Relaxed structures: P63/mmc TaS2(0001) on I41md NbP(101)

4 cells of TaS2(0001) on 2 of NbP(101), with [11-20] along [010]; the film is strained by +3.2% and +0.4% in the plane and −1.5% along its normal. The learned potential PET-MAD placed the film on the substrate, for up to three pairs of terminations. DFT then relaxed up to 6 Å on each side of the interface, with the rest of the substrate held and the rest of the film rigid, and the same atoms of each slab alone.

The interface (16 Nb, 16 P, 16 S and 8 Ta atoms), relaxed in r2SCAN+rVV10:
56
Lattice="3.3343 0 0 0 11.8763 0 0 0 35.84" pbc="T T F"
P 1.655 1.768 6.503
P 3.323 7.706 6.503
Nb 0.003 5.631 7.707
Nb 1.67 11.57 7.707
Nb 0 2.3 8.352
Nb 1.667 8.238 8.352
P 1.669 4.17 8.855
P 0.002 10.108 8.855
P 1.666 0.981 9.739
P 3.333 6.919 9.739
Nb 0.001 4.6 10.769
Nb 1.668 10.538 10.769
Nb 0.002 1.411 11.581
Nb 1.669 7.349 11.581
P 1.667 3.233 12.105
P 0 9.171 12.105
P 1.667 0.03 12.905
P 0 5.968 12.905
Nb 0.001 3.681 13.964
Nb 1.668 9.621 13.992
Nb 0.001 0.449 14.801
Nb 1.668 6.406 14.752
P 1.668 2.298 15.234
P 0 8.223 15.269
P 0 5.064 16.125
P 1.668 10.941 16.215
Nb 0.001 2.74 17.069
Nb 1.667 8.606 17.092
Nb 1.667 5.442 17.925
P 1.668 1.351 18.148
Nb 0.001 11.429 18.124
P 0 7.272 18.381
S 1.666 10.679 20.129
S 3.332 2.076 20.412
S 1.666 4.923 20.424
S 3.334 7.732 20.541
Ta 3.333 11.828 21.731
Ta 1.666 8.881 21.916
Ta 1.666 2.919 21.997
Ta 3.333 5.814 22.062
S 1.666 10.892 23.285
S 3.333 1.809 23.438
S 3.333 7.896 23.473
S 1.666 4.841 23.555
S 1.667 0.871 26.407
S 0 3.84 26.407
S 1.667 6.809 26.407
S 0 9.778 26.407
Ta 1.666 2.84 27.932
Ta 3.333 5.809 27.932
Ta 1.666 8.778 27.932
Ta 3.333 11.747 27.932
S 1.667 0.871 29.475
S 3.334 3.84 29.475
S 1.667 6.809 29.475
S 3.334 9.778 29.475

The strained slab of P63/mmc TaS2(0001) alone (16 S and 8 Ta atoms), relaxed in r2SCAN+rVV10:
24
Lattice="3.3343 0 0 0 11.8763 0 0 0 22.4" pbc="T T F"
S 3.328 1.994 6.639
S 1.661 4.963 6.639
S 3.328 7.933 6.639
S 1.661 10.901 6.639
Ta 3.328 0.032 8.178
Ta 1.661 2.999 8.178
Ta 3.328 5.97 8.178
Ta 1.661 8.938 8.178
S 3.328 1.991 9.709
S 1.66 4.96 9.709
S 3.328 7.929 9.709
S 1.661 10.898 9.709
S 1.656 0.978 12.69
S 3.324 3.947 12.69
S 1.656 6.916 12.69
S 3.324 9.885 12.69
Ta 1.655 2.947 14.216
Ta 3.322 5.916 14.216
Ta 1.655 8.886 14.216
Ta 3.322 11.854 14.216
S 1.655 0.978 15.758
S 3.322 3.947 15.758
S 1.655 6.916 15.758
S 3.322 9.885 15.758

The interface (16 Nb, 16 P, 16 S and 8 Ta atoms), relaxed in r2SCAN+rVV10:
56
Lattice="3.3343 0 0 0 11.8763 0 0 0 35.84" pbc="T T F"
Nb 3.334 5.784 6.593
Nb 1.667 11.722 6.593
Nb 0.003 2.273 7.282
Nb 1.67 8.211 7.282
P 1.668 4.182 7.548
P 0.001 10.12 7.548
P 1.668 1.038 8.639
P 0.001 6.976 8.639
Nb 0.001 4.625 9.542
Nb 1.668 10.563 9.542
Nb 0.002 1.448 10.44
Nb 1.669 7.386 10.44
P 1.667 3.295 10.916
P 3.334 9.233 10.916
P 1.667 0.03 11.727
P 0 5.968 11.727
Nb 0 3.67 12.792
Nb 1.667 9.608 12.792
Nb 3.333 0.469 13.589
Nb 1.668 6.4 13.612
P 1.666 2.3 14.116
P 0 8.241 14.105
P 1.665 10.967 14.9
P 0.001 5.039 14.973
Nb 3.333 2.729 16.029
Nb 1.665 8.66 16.037
Nb 3.332 11.428 16.751
Nb 1.669 5.496 16.893
P 1.664 1.369 17.216
P 0.002 7.331 17.29
P 1.658 10.055 17.986
P 0.005 4.067 18.102
S 1.713 0.662 20.216
S 1.708 6.672 20.238
S 0.036 3.732 20.261
S 0.054 9.617 20.346
Ta 1.708 2.559 21.752
Ta 0.041 5.774 21.797
Ta 0.048 11.659 21.8
Ta 1.714 8.553 21.857
S 0.041 3.688 23.19
S 0.047 9.652 23.336
S 1.713 0.718 23.359
S 1.71 6.631 23.391
S 0.038 1.767 26.285
S 1.705 4.737 26.285
S 0.038 7.706 26.285
S 1.705 10.675 26.285
Ta 1.704 2.767 27.81
Ta 0.037 5.736 27.81
Ta 1.704 8.705 27.81
Ta 0.037 11.675 27.81
S 0.037 1.768 29.353
S 1.705 4.737 29.353
S 0.037 7.706 29.353
S 1.705 10.675 29.353
